Relaxed point defects in AlZr4N3 (P63/mmc)

Each is one defect in a periodic cell, named by the atoms that it adds and removes. Nearby atoms may have rearranged, and its site needn't be the most stable one. Unless it was free, the lattice is the bulk crystal's, which may come from another functional.

One interstitial H atom (Al8HN24Zr32), relaxed in r2SCAN with the lattice free:
65
Lattice="3.2364 5.6055 0 3.2364 -5.6055 0 0 0 -25.1222" pbc="T T T"
Zr 3.234 -3.75 -23.824
Zr 1.62 -0.945 -23.808
Zr 4.847 -0.945 -23.808
Zr 3.234 1.85 -23.808
N 3.234 -1.888 -22.535
N 1.61 0.924 -22.535
N 4.857 0.924 -22.535
N 3.234 3.724 -22.546
Zr 3.234 -0.013 -21.233
Zr 1.63 2.798 -21.229
Zr 4.837 2.798 -21.229
Zr 3.234 5.575 -21.229
H 3.234 -3.75 -20.474
Al 1.635 -0.936 -18.876
Al 4.833 -0.936 -18.876
Al 3.234 1.833 -18.876
Al 3.234 -3.75 -18.727
Zr 3.234 -0.013 -16.52
Zr 1.622 2.793 -16.526
Zr 4.845 2.793 -16.526
Zr 3.234 5.585 -16.526
N 3.234 -1.883 -15.221
N 1.614 0.922 -15.221
N 4.853 0.922 -15.221
N 3.234 3.724 -15.217
Zr 3.234 -3.75 -13.945
Zr 1.616 -0.947 -13.945
Zr 4.851 -0.947 -13.945
Zr 3.234 1.855 -13.945
N 3.234 -0.013 -12.584
N 1.615 2.789 -12.583
N 4.852 2.789 -12.583
N 3.234 5.593 -12.583
Zr 3.234 -1.881 -11.214
Zr 1.616 0.921 -11.214
Zr 4.852 0.921 -11.214
Zr 3.234 3.724 -11.216
N 3.234 -3.75 -9.937
N 1.615 -0.948 -9.936
N 4.852 -0.948 -9.936
N 3.234 1.856 -9.936
Zr 3.234 -0.013 -8.643
Zr 1.616 2.79 -8.642
Zr 4.852 2.79 -8.642
Zr 3.234 5.592 -8.642
Al 3.234 -1.879 -6.315
Al 1.618 0.92 -6.315
Al 4.85 0.92 -6.315
Al 3.234 3.724 -6.316
Zr 3.234 -0.013 -3.989
Zr 1.616 2.79 -3.991
Zr 4.851 2.79 -3.991
Zr 3.234 5.592 -3.991
N 3.234 -3.75 -2.694
N 1.613 -0.949 -2.697
N 4.854 -0.949 -2.697
N 3.234 1.858 -2.697
Zr 3.234 -1.88 -1.42
Zr 1.617 0.92 -1.42
Zr 4.85 0.92 -1.42
Zr 3.234 3.724 -1.413
N 3.234 -0.013 -0.046
N 1.616 2.79 -0.048
N 4.851 2.79 -0.048
N 3.234 5.591 -0.048

One interstitial B atom (Al14BN42Zr56), relaxed in r2SCAN with the lattice free:
113
Lattice="6.4859 5.617 0 1.6215 -8.4255 0 0 0 -24.9229" pbc="T T T"
Zr 1.605 -6.549 -23.588
Zr 3.23 -3.741 -23.584
Zr 6.476 -3.74 -23.588
Zr 1.606 -0.934 -23.584
Zr 4.851 -0.938 -23.588
Zr 3.23 1.875 -23.595
Zr 6.474 1.873 -23.584
N 1.61 -4.679 -22.315
N 4.852 -4.681 -22.32
N 3.229 -1.868 -22.315
N 6.473 -1.87 -22.313
N 1.61 0.941 -22.32
N 4.848 0.939 -22.32
N 6.471 3.746 -22.315
Zr 3.229 -5.615 -21.024
Zr 1.608 -2.806 -21.028
Zr 4.851 -2.805 -21.023
Zr 8.093 -2.806 -21.023
Zr 3.231 0.002 -21.024
Zr 6.473 0.002 -21.023
Zr 4.851 2.812 -21.024
Al 1.607 -6.553 -18.703
Al 3.232 -3.746 -18.703
Al 6.472 -3.74 -18.703
Al 1.61 -0.93 -18.702
Al 4.853 -0.934 -18.703
Al 3.23 1.875 -18.702
Al 6.468 1.875 -18.702
Zr 3.229 -5.615 -16.381
Zr 1.608 -2.806 -16.377
Zr 4.851 -2.805 -16.382
Zr 8.093 -2.806 -16.382
Zr 3.231 0.002 -16.381
Zr 6.473 0.002 -16.382
Zr 4.851 2.812 -16.381
N 1.61 -4.679 -15.09
N 4.852 -4.681 -15.085
N 3.229 -1.868 -15.09
N 6.473 -1.87 -15.092
N 1.61 0.941 -15.085
N 4.848 0.939 -15.085
N 6.471 3.746 -15.09
Zr 1.605 -6.549 -13.817
Zr 3.23 -3.741 -13.821
Zr 6.476 -3.74 -13.817
Zr 1.606 -0.934 -13.821
Zr 4.851 -0.938 -13.817
Zr 3.23 1.875 -13.81
Zr 6.474 1.873 -13.821
N 1.608 -2.806 -12.451
N 4.848 -2.812 -12.455
N 8.101 -2.806 -12.455
N 6.469 0.008 -12.455
N 3.238 -5.618 -12.448
N 3.229 0.011 -12.448
N 4.844 2.806 -12.448
Zr 1.623 -4.688 -11.099
Zr 4.849 -4.668 -11.077
Zr 3.231 -1.852 -11.099
Zr 6.473 -1.87 -11.115
Zr 1.6 0.932 -11.077
Zr 4.861 0.935 -11.077
Zr 6.457 3.739 -11.099
N 1.65 -6.541 -9.83
N 3.236 -3.761 -9.83
N 6.46 -3.784 -9.83
N 1.622 -0.919 -9.83
N 4.822 -0.902 -9.83
N 3.23 1.875 -9.814
N 6.453 1.879 -9.83
Zr 1.608 -2.806 -8.589
Zr 4.855 -2.769 -8.586
Zr 8.06 -2.821 -8.586
Zr 6.503 -0.019 -8.586
Zr 3.271 -5.608 -8.41
Zr 3.203 0.035 -8.41
Zr 4.836 2.771 -8.41
Al 1.419 -4.547 -6.241
Al 4.968 -4.356 -6.241
Al 3.211 -2.099 -6.241
Al 6.473 -1.87 -6.241
Al 5.072 0.676 -6.241
Al 1.271 0.879 -6.241
B 3.23 1.875 -6.241
Al 6.681 3.846 -6.241
Zr 3.271 -5.608 -4.072
Zr 3.203 0.035 -4.072
Zr 4.836 2.771 -4.072
Zr 1.608 -2.806 -3.893
Zr 4.855 -2.769 -3.896
Zr 8.06 -2.821 -3.896
Zr 6.503 -0.019 -3.896
N 1.65 -6.541 -2.652
N 3.236 -3.761 -2.652
N 6.46 -3.784 -2.652
N 1.622 -0.919 -2.652
N 4.822 -0.902 -2.652
N 3.23 1.875 -2.668
N 6.453 1.879 -2.652
Zr 1.623 -4.688 -1.384
Zr 4.849 -4.668 -1.405
Zr 3.231 -1.852 -1.384
Zr 6.473 -1.87 -1.367
Zr 1.6 0.932 -1.405
Zr 4.861 0.935 -1.405
Zr 6.457 3.739 -1.384
N 3.238 -5.618 -0.034
N 1.608 -2.806 -0.031
N 4.848 -2.812 -0.027
N 8.101 -2.806 -0.027
N 3.229 0.011 -0.034
N 6.469 0.008 -0.027
N 4.844 2.806 -0.034

One interstitial O atom (Al14N42OZr56), relaxed in r2SCAN with the lattice free:
113
Lattice="6.4856 5.6167 0 1.6214 -8.425 0 0 0 -24.9991" pbc="T T T"
Zr 1.621 -6.555 -23.635
Zr 3.244 -3.746 -23.643
Zr 6.489 -3.747 -23.635
Zr 1.622 -0.935 -23.635
Zr 4.863 -0.936 -23.64
Zr 3.247 1.872 -23.64
Zr 6.487 1.868 -23.64
N 1.625 -4.685 -22.378
N 4.867 -4.679 -22.378
N 3.24 -1.874 -22.378
N 6.504 -1.883 -22.373
N 1.606 0.924 -22.373
N 4.865 0.935 -22.38
N 6.486 3.763 -22.373
Zr 3.247 -5.616 -21.082
Zr 1.622 -2.813 -21.082
Zr 4.862 -2.808 -21.082
Zr 3.248 -0.006 -21.083
Zr 6.489 0.005 -21.083
Zr 4.859 2.806 -21.083
Zr 0.001 -0.001 -21.009
Al 1.616 -6.452 -18.754
Al 6.401 -3.803 -18.754
Al 3.244 -3.746 -18.754
Al 1.714 -0.983 -18.754
Al 4.915 -0.952 -18.754
O 0.001 -0.001 -18.754
Al 3.207 1.835 -18.754
Al 6.474 1.921 -18.754
Zr 0.001 -0.001 -16.5
Zr 3.247 -5.616 -16.427
Zr 1.622 -2.813 -16.427
Zr 4.862 -2.808 -16.427
Zr 3.248 -0.006 -16.426
Zr 6.489 0.005 -16.426
Zr 4.859 2.806 -16.426
N 1.625 -4.685 -15.13
N 4.867 -4.679 -15.13
N 3.24 -1.874 -15.13
N 6.504 -1.883 -15.136
N 1.606 0.924 -15.136
N 4.865 0.935 -15.129
N 6.486 3.763 -15.136
Zr 1.621 -6.555 -13.874
Zr 3.244 -3.746 -13.865
Zr 6.489 -3.747 -13.874
Zr 1.622 -0.935 -13.874
Zr 4.863 -0.936 -13.869
Zr 3.247 1.872 -13.869
Zr 6.487 1.868 -13.869
N 3.243 -5.618 -12.504
N 1.623 -2.809 -12.504
N 4.866 -2.81 -12.504
N 0.001 -0.001 -12.501
N 3.245 -0.003 -12.504
N 6.488 0.001 -12.504
N 4.863 2.807 -12.504
Zr 1.623 -4.682 -11.138
Zr 4.865 -4.681 -11.138
Zr 3.243 -1.874 -11.138
Zr 6.488 -1.873 -11.144
Zr 1.622 0.934 -11.144
Zr 4.865 0.935 -11.138
Zr 6.486 3.744 -11.144
N 1.622 -6.554 -9.875
N 3.244 -3.746 -9.873
N 6.487 -3.746 -9.875
N 1.623 -0.937 -9.875
N 4.867 -0.937 -9.874
N 3.243 1.869 -9.874
N 6.486 1.872 -9.874
Zr 3.245 -5.618 -8.579
Zr 1.622 -2.811 -8.579
Zr 4.865 -2.809 -8.579
Zr 0.001 -0.001 -8.581
Zr 3.243 -0.001 -8.575
Zr 6.486 -0.003 -8.575
Zr 4.866 2.807 -8.575
Al 1.623 -4.682 -6.255
Al 4.865 -4.681 -6.255
Al 3.244 -1.874 -6.255
Al 6.487 -1.877 -6.255
Al 1.619 0.936 -6.255
Al 4.865 0.935 -6.255
Al 6.489 3.745 -6.255
Zr 3.245 -5.618 -3.931
Zr 1.622 -2.811 -3.931
Zr 4.865 -2.809 -3.931
Zr 0.001 -0.001 -3.928
Zr 3.243 -0.001 -3.935
Zr 6.486 -0.003 -3.935
Zr 4.866 2.807 -3.935
N 1.622 -6.554 -2.635
N 3.244 -3.746 -2.637
N 6.487 -3.746 -2.635
N 1.623 -0.937 -2.635
N 4.867 -0.937 -2.636
N 3.243 1.869 -2.636
N 6.486 1.872 -2.636
Zr 1.623 -4.682 -1.371
Zr 4.865 -4.681 -1.371
Zr 3.243 -1.874 -1.371
Zr 6.488 -1.873 -1.365
Zr 1.622 0.934 -1.365
Zr 4.865 0.935 -1.372
Zr 6.486 3.744 -1.365
N 3.243 -5.618 -0.005
N 1.623 -2.809 -0.005
N 4.866 -2.81 -0.005
N 0.001 -0.001 -0.009
N 3.245 -0.003 -0.005
N 6.488 0.001 -0.005
N 4.863 2.807 -0.005

One interstitial C atom (Al14CN42Zr56), relaxed in r2SCAN with the lattice free:
113
Lattice="6.4903 5.6207 0 1.6226 -8.4311 0 0 0 -25.0149" pbc="T T T"
Zr 3.246 -3.748 -23.673
Zr 4.852 -0.927 -23.67
Zr 3.265 1.881 -23.67
Zr 6.49 1.852 -23.67
Zr 1.624 -6.563 -23.646
Zr 6.495 -3.746 -23.646
Zr 1.62 -0.936 -23.646
N 1.627 -4.689 -22.405
N 4.87 -4.68 -22.405
N 3.241 -1.876 -22.405
N 6.495 -1.879 -22.395
N 1.619 0.935 -22.395
N 4.869 0.935 -22.407
N 6.493 3.751 -22.395
Zr 3.255 -5.611 -21.115
Zr 1.629 -2.825 -21.115
Zr 4.855 -2.81 -21.115
Zr 3.256 -0.001 -21.123
Zr 6.486 0.007 -21.123
Zr 4.865 2.8 -21.123
Zr 0.001 -0.001 -20.943
Al 1.608 -6.408 -18.766
Al 6.368 -3.838 -18.766
Al 3.246 -3.748 -18.766
Al 1.763 -1 -18.766
Al 4.899 -0.927 -18.766
C 0.001 -0.001 -18.766
Al 3.241 1.84 -18.766
Al 6.466 1.893 -18.766
Zr 0.001 -0.001 -16.59
Zr 3.255 -5.611 -16.418
Zr 1.629 -2.825 -16.418
Zr 4.855 -2.81 -16.418
Zr 3.256 -0.001 -16.409
Zr 6.486 0.007 -16.409
Zr 4.865 2.8 -16.409
N 1.627 -4.689 -15.127
N 4.87 -4.68 -15.127
N 3.241 -1.876 -15.127
N 6.495 -1.879 -15.138
N 1.619 0.935 -15.138
N 4.869 0.935 -15.126
N 6.493 3.751 -15.138
Zr 1.624 -6.563 -13.887
Zr 3.246 -3.748 -13.86
Zr 6.495 -3.746 -13.887
Zr 1.62 -0.936 -13.887
Zr 4.852 -0.927 -13.862
Zr 3.265 1.881 -13.862
Zr 6.49 1.852 -13.862
N 3.242 -5.623 -12.504
N 1.625 -2.808 -12.504
N 4.871 -2.815 -12.504
N 0.001 -0.001 -12.507
N 3.241 -0.005 -12.501
N 6.497 -0.004 -12.501
N 4.868 2.815 -12.501
Zr 6.492 -1.872 -11.152
Zr 1.626 0.933 -11.152
Zr 6.488 3.745 -11.152
Zr 1.623 -4.683 -11.139
Zr 4.867 -4.687 -11.139
Zr 3.248 -1.876 -11.139
Zr 4.869 0.935 -11.14
N 1.625 -6.562 -9.88
N 3.246 -3.748 -9.876
N 6.493 -3.746 -9.88
N 1.62 -0.938 -9.88
N 4.87 -0.94 -9.875
N 3.244 1.872 -9.875
N 6.493 1.875 -9.875
Zr 3.246 -5.622 -8.582
Zr 1.623 -2.812 -8.582
Zr 4.869 -2.811 -8.582
Zr 0.001 -0.001 -8.581
Zr 3.247 0 -8.579
Zr 6.49 -0.001 -8.579
Zr 4.869 2.807 -8.579
Al 1.621 -4.688 -6.259
Al 4.872 -4.687 -6.259
Al 3.246 -1.871 -6.259
Al 6.493 -1.874 -6.259
Al 1.624 0.933 -6.259
Al 4.869 0.935 -6.259
Al 6.489 3.747 -6.259
Zr 3.246 -5.622 -3.936
Zr 1.623 -2.812 -3.936
Zr 4.869 -2.811 -3.936
Zr 0.001 -0.001 -3.936
Zr 3.247 0 -3.938
Zr 6.49 -0.001 -3.938
Zr 4.869 2.807 -3.938
N 1.625 -6.562 -2.638
N 3.246 -3.748 -2.642
N 6.493 -3.746 -2.638
N 1.62 -0.938 -2.638
N 4.87 -0.94 -2.642
N 3.244 1.872 -2.642
N 6.493 1.875 -2.642
Zr 1.623 -4.683 -1.378
Zr 4.867 -4.687 -1.378
Zr 3.248 -1.876 -1.378
Zr 6.492 -1.872 -1.366
Zr 1.626 0.933 -1.366
Zr 4.869 0.935 -1.377
Zr 6.488 3.745 -1.366
N 3.242 -5.623 -0.013
N 1.625 -2.808 -0.013
N 4.871 -2.815 -0.013
N 0.001 -0.001 -0.011
N 3.241 -0.005 -0.017
N 6.497 -0.004 -0.017
N 4.868 2.815 -0.017

One interstitial S atom (Al14N42SZr56), relaxed in r2SCAN with the lattice free:
113
Lattice="6.4913 5.6216 0 1.6228 -8.4325 0 0 0 -25.1347" pbc="T T T"
Zr 1.627 -6.554 -23.809
Zr 3.247 -3.749 -23.816
Zr 6.486 -3.75 -23.809
Zr 1.628 -0.943 -23.809
Zr 4.867 -0.934 -23.817
Zr 3.252 1.872 -23.817
Zr 6.49 1.868 -23.817
N 1.631 -4.691 -22.556
N 4.87 -4.677 -22.557
N 3.239 -1.879 -22.556
N 4.87 0.936 -22.559
N 6.498 -1.881 -22.548
N 1.616 0.933 -22.548
N 6.494 3.755 -22.548
Zr 3.265 -0.004 -21.265
Zr 6.486 0.016 -21.265
Zr 4.858 2.795 -21.265
Zr 3.27 -5.606 -21.237
Zr 1.627 -2.841 -21.237
Zr 4.843 -2.801 -21.237
Zr 0.001 -0.001 -21.236
Al 1.589 -6.069 -18.856
Al 6.085 -4.024 -18.856
Al 3.247 -3.749 -18.856
Al 2.066 -1.154 -18.856
Al 4.978 -0.896 -18.856
S 0.002 -0.001 -18.856
Al 3.23 1.758 -18.856
Al 6.401 1.945 -18.856
Zr 3.27 -5.606 -16.475
Zr 1.627 -2.841 -16.475
Zr 4.843 -2.801 -16.475
Zr 0.001 -0.001 -16.476
Zr 3.265 -0.004 -16.447
Zr 6.486 0.016 -16.447
Zr 4.858 2.795 -16.447
N 1.631 -4.691 -15.156
N 4.87 -4.677 -15.156
N 3.239 -1.879 -15.156
N 6.498 -1.881 -15.164
N 1.616 0.933 -15.164
N 4.87 0.936 -15.154
N 6.494 3.755 -15.164
Zr 1.627 -6.554 -13.903
Zr 3.247 -3.749 -13.896
Zr 6.486 -3.75 -13.903
Zr 1.628 -0.943 -13.903
Zr 4.867 -0.934 -13.895
Zr 3.252 1.872 -13.895
Zr 6.49 1.868 -13.895
N 3.246 -5.622 -12.536
N 1.626 -2.812 -12.536
N 4.869 -2.814 -12.536
N 0.001 -0.001 -12.535
N 3.245 -0.004 -12.533
N 6.495 -0.001 -12.533
N 4.868 2.812 -12.533
Zr 1.624 -4.685 -11.17
Zr 4.869 -4.687 -11.17
Zr 3.248 -1.876 -11.17
Zr 6.494 -1.875 -11.175
Zr 1.623 0.934 -11.175
Zr 4.87 0.936 -11.169
Zr 6.492 3.748 -11.175
N 1.623 -6.56 -9.906
N 6.493 -3.75 -9.906
N 3.247 -3.749 -9.904
N 1.625 -0.938 -9.906
N 4.871 -0.938 -9.903
N 3.246 1.871 -9.903
N 6.492 1.874 -9.903
Zr 3.247 -5.623 -8.611
Zr 1.623 -2.813 -8.611
Zr 4.869 -2.812 -8.611
Zr 0.001 -0.001 -8.613
Zr 3.246 -0.001 -8.607
Zr 6.492 -0.003 -8.607
Zr 4.871 2.81 -8.607
Al 1.624 -4.687 -6.289
Al 4.87 -4.686 -6.289
Al 3.246 -1.875 -6.289
Al 6.494 -1.88 -6.289
Al 1.619 0.936 -6.289
Al 4.87 0.936 -6.289
Al 6.495 3.75 -6.289
Zr 3.247 -5.623 -3.967
Zr 1.623 -2.813 -3.967
Zr 4.869 -2.812 -3.967
Zr 0.001 -0.001 -3.964
Zr 3.246 -0.001 -3.97
Zr 6.492 -0.003 -3.97
Zr 4.871 2.81 -3.97
N 1.623 -6.56 -2.672
N 6.493 -3.75 -2.672
N 3.247 -3.749 -2.674
N 1.625 -0.938 -2.672
N 4.871 -0.938 -2.674
N 3.246 1.871 -2.674
N 6.492 1.874 -2.674
Zr 1.624 -4.685 -1.408
Zr 4.869 -4.687 -1.408
Zr 3.248 -1.876 -1.408
Zr 6.494 -1.875 -1.402
Zr 1.623 0.934 -1.402
Zr 4.87 0.936 -1.409
Zr 6.492 3.748 -1.402
N 3.246 -5.622 -0.042
N 1.626 -2.812 -0.042
N 4.869 -2.814 -0.042
N 0.001 -0.001 -0.042
N 3.245 -0.004 -0.044
N 6.495 -0.001 -0.044
N 4.868 2.812 -0.044

One interstitial Ni atom (Al14N42NiZr56), relaxed in r2SCAN with the lattice free:
113
Lattice="6.4909 5.6212 0 1.6227 -8.4318 0 0 0 -24.9972" pbc="T T T"
Zr 1.624 -6.576 -23.635
Zr 3.248 -3.764 -23.634
Zr 6.491 -3.764 -23.635
Zr 1.624 -0.957 -23.634
Zr 4.867 -0.954 -23.634
Zr 3.246 1.854 -23.636
Zr 6.494 1.857 -23.636
N 1.624 -4.703 -22.369
N 4.869 -4.704 -22.368
N 3.247 -1.892 -22.366
N 6.493 -1.891 -22.369
N 1.623 0.919 -22.369
N 4.871 0.919 -22.368
N 6.491 3.731 -22.368
Zr 3.247 -5.638 -21.073
Zr 1.624 -2.829 -21.073
Zr 4.87 -2.828 -21.073
Zr 3.246 -0.018 -21.073
Zr 6.491 -0.018 -21.073
Zr 4.869 2.793 -21.075
Zr 6.493 5.603 -21.073
Al 1.624 -6.576 -18.753
Al 3.247 -3.764 -18.753
Al 6.491 -3.767 -18.753
Al 1.624 -0.955 -18.753
Al 4.869 -0.955 -18.753
Al 3.248 1.856 -18.753
Al 6.491 1.857 -18.753
Zr 3.247 -5.638 -16.433
Zr 1.624 -2.829 -16.433
Zr 4.87 -2.828 -16.433
Zr 3.246 -0.018 -16.433
Zr 6.491 -0.018 -16.433
Zr 4.869 2.793 -16.431
Zr 6.493 5.603 -16.433
N 1.624 -4.703 -15.137
N 4.869 -4.704 -15.138
N 3.247 -1.892 -15.14
N 6.493 -1.891 -15.137
N 1.623 0.919 -15.137
N 4.871 0.919 -15.138
N 6.491 3.731 -15.138
Zr 1.624 -6.576 -13.871
Zr 3.248 -3.764 -13.872
Zr 6.491 -3.764 -13.871
Zr 1.624 -0.957 -13.872
Zr 4.867 -0.954 -13.872
Zr 3.246 1.854 -13.87
Zr 6.494 1.857 -13.87
N 3.243 -5.641 -12.506
N 1.618 -2.829 -12.508
N 4.873 -2.833 -12.508
N 3.249 -0.012 -12.508
N 6.495 -0.02 -12.506
N 4.869 2.793 -12.504
N 6.492 5.607 -12.506
Zr 3.247 -1.892 -11.166
Zr 1.626 -4.703 -11.135
Zr 4.859 -4.713 -11.145
Zr 6.491 -1.889 -11.135
Zr 1.622 0.917 -11.135
Zr 4.884 0.916 -11.145
Zr 6.488 3.744 -11.145
N 1.624 -6.576 -9.857
N 3.231 -3.789 -9.887
N 6.492 -3.762 -9.881
N 4.897 -0.957 -9.887
N 1.611 -0.93 -9.887
N 3.243 1.854 -9.88
N 6.495 1.854 -9.881
Zr 4.823 -2.855 -8.629
Zr 1.624 -2.775 -8.629
Zr 3.293 -0.045 -8.629
Zr 4.869 2.793 -8.587
Zr 3.242 -5.664 -8.526
Zr 8.095 -2.812 -8.527
Zr 6.516 -0.009 -8.526
Ni 1.625 -6.576 -6.254
Al 4.995 -4.639 -6.254
Al 1.751 -4.321 -6.254
Al 6.098 -1.972 -6.254
Al 3.248 -1.893 -6.254
Al 1.887 0.61 -6.254
Al 4.75 0.996 -6.254
Al 6.484 3.59 -6.254
Zr 3.242 -5.664 -3.983
Zr 8.095 -2.812 -3.982
Zr 6.516 -0.009 -3.982
Zr 4.823 -2.855 -3.88
Zr 1.624 -2.775 -3.88
Zr 3.293 -0.045 -3.88
Zr 4.869 2.793 -3.922
N 1.624 -6.576 -2.652
N 3.231 -3.789 -2.622
N 6.492 -3.762 -2.628
N 4.897 -0.957 -2.622
N 1.611 -0.93 -2.621
N 3.243 1.854 -2.628
N 6.495 1.854 -2.628
Zr 1.626 -4.703 -1.374
Zr 4.859 -4.713 -1.364
Zr 6.491 -1.889 -1.374
Zr 1.622 0.917 -1.374
Zr 4.884 0.916 -1.364
Zr 6.488 3.744 -1.364
Zr 3.247 -1.892 -1.343
N 3.243 -5.641 -0.002
N 1.618 -2.829 0
N 4.873 -2.833 0
N 3.249 -0.012 0
N 6.495 -0.02 -0.002
N 4.869 2.793 -0.004
N 6.492 5.607 -0.002

One interstitial F atom (Al14FN42Zr56), relaxed in r2SCAN with the lattice free:
113
Lattice="6.4864 5.6174 0 1.6216 -8.4261 0 0 0 -25.0306" pbc="T T T"
N 3.243 -5.621 -25.026
Zr 1.622 -6.556 -23.667
Zr 3.243 -3.75 -23.667
Zr 6.484 -3.75 -23.662
Zr 1.621 -0.937 -23.662
Zr 4.865 -0.94 -23.661
Zr 3.242 1.869 -23.667
Zr 6.488 1.868 -23.662
N 1.621 -4.685 -22.396
N 4.864 -4.684 -22.396
N 3.244 -1.878 -22.396
N 6.487 -1.874 -22.396
N 1.622 0.933 -22.396
N 4.863 0.933 -22.396
N 6.486 3.741 -22.395
Zr 3.243 -5.621 -21.106
Zr 1.622 -2.812 -21.103
Zr 4.864 -2.813 -21.1
Zr 3.243 -0.003 -21.1
Zr 6.487 -0.004 -21.1
Zr 4.865 2.805 -21.103
Zr 6.486 5.614 -21.103
Al 1.624 -6.558 -18.778
Al 3.241 -3.75 -18.778
Al 6.487 -3.75 -18.778
Al 1.62 -0.94 -18.778
Al 4.865 -0.94 -18.778
Al 3.243 1.871 -18.778
Al 6.487 1.87 -18.778
Zr 1.622 -2.812 -16.453
Zr 4.864 -2.813 -16.456
Zr 3.243 -0.003 -16.456
Zr 6.487 -0.004 -16.456
Zr 4.865 2.805 -16.453
Zr 6.486 5.614 -16.453
Zr 3.243 -5.621 -16.45
N 1.621 -4.685 -15.16
N 4.864 -4.684 -15.16
N 3.244 -1.878 -15.16
N 6.487 -1.874 -15.16
N 1.622 0.933 -15.16
N 4.863 0.933 -15.16
N 6.486 3.741 -15.161
Zr 1.622 -6.556 -13.89
Zr 3.243 -3.75 -13.89
Zr 6.484 -3.75 -13.894
Zr 1.621 -0.937 -13.894
Zr 4.865 -0.94 -13.895
Zr 3.242 1.869 -13.89
Zr 6.488 1.868 -13.894
N 3.243 -5.621 -12.53
N 1.621 -2.813 -12.527
N 4.868 -2.813 -12.527
N 0.001 -0.003 -12.527
N 3.241 -0.006 -12.527
N 6.485 0 -12.527
N 4.864 2.806 -12.527
Zr 1.626 -4.687 -11.157
Zr 4.86 -4.688 -11.157
Zr 3.245 -1.878 -11.167
Zr 6.487 -1.874 -11.167
Zr 1.621 0.938 -11.157
Zr 4.862 0.932 -11.167
Zr 6.486 3.741 -11.171
N 1.644 -6.545 -9.883
N 3.243 -3.774 -9.883
N 6.485 -3.758 -9.912
N 1.614 -0.935 -9.912
N 4.865 -0.94 -9.917
N 3.221 1.882 -9.883
N 6.494 1.873 -9.912
Zr 1.623 -2.794 -8.598
Zr 4.876 -2.805 -8.618
Zr 8.091 -2.82 -8.598
Zr 3.243 -0.017 -8.618
Zr 6.474 0.003 -8.618
Zr 4.879 2.794 -8.598
Zr 3.243 -5.621 -8.531
F 3.243 -5.621 -6.263
Al 1.231 -4.482 -6.263
Al 5.235 -4.448 -6.263
Al 3.312 -1.965 -6.263
Al 6.529 -1.772 -6.263
Al 1.641 0.494 -6.263
Al 4.753 0.918 -6.263
Al 6.486 3.741 -6.263
Zr 3.243 -5.621 -3.994
Zr 1.623 -2.794 -3.927
Zr 4.876 -2.805 -3.908
Zr 8.091 -2.82 -3.927
Zr 3.243 -0.017 -3.908
Zr 6.474 0.003 -3.908
Zr 4.879 2.794 -3.927
N 1.644 -6.545 -2.643
N 3.243 -3.774 -2.643
N 6.485 -3.758 -2.613
N 1.614 -0.935 -2.613
N 4.865 -0.94 -2.609
N 3.221 1.882 -2.643
N 6.494 1.873 -2.613
Zr 1.626 -4.687 -1.369
Zr 4.86 -4.688 -1.369
Zr 3.245 -1.878 -1.358
Zr 6.487 -1.874 -1.358
Zr 1.621 0.938 -1.369
Zr 4.862 0.932 -1.358
Zr 6.486 3.741 -1.354
N 1.621 -2.813 0.002
N 4.868 -2.813 0.001
N 0.001 -0.003 0.002
N 3.241 -0.006 0.001
N 6.485 0 0.001
N 4.864 2.806 0.002
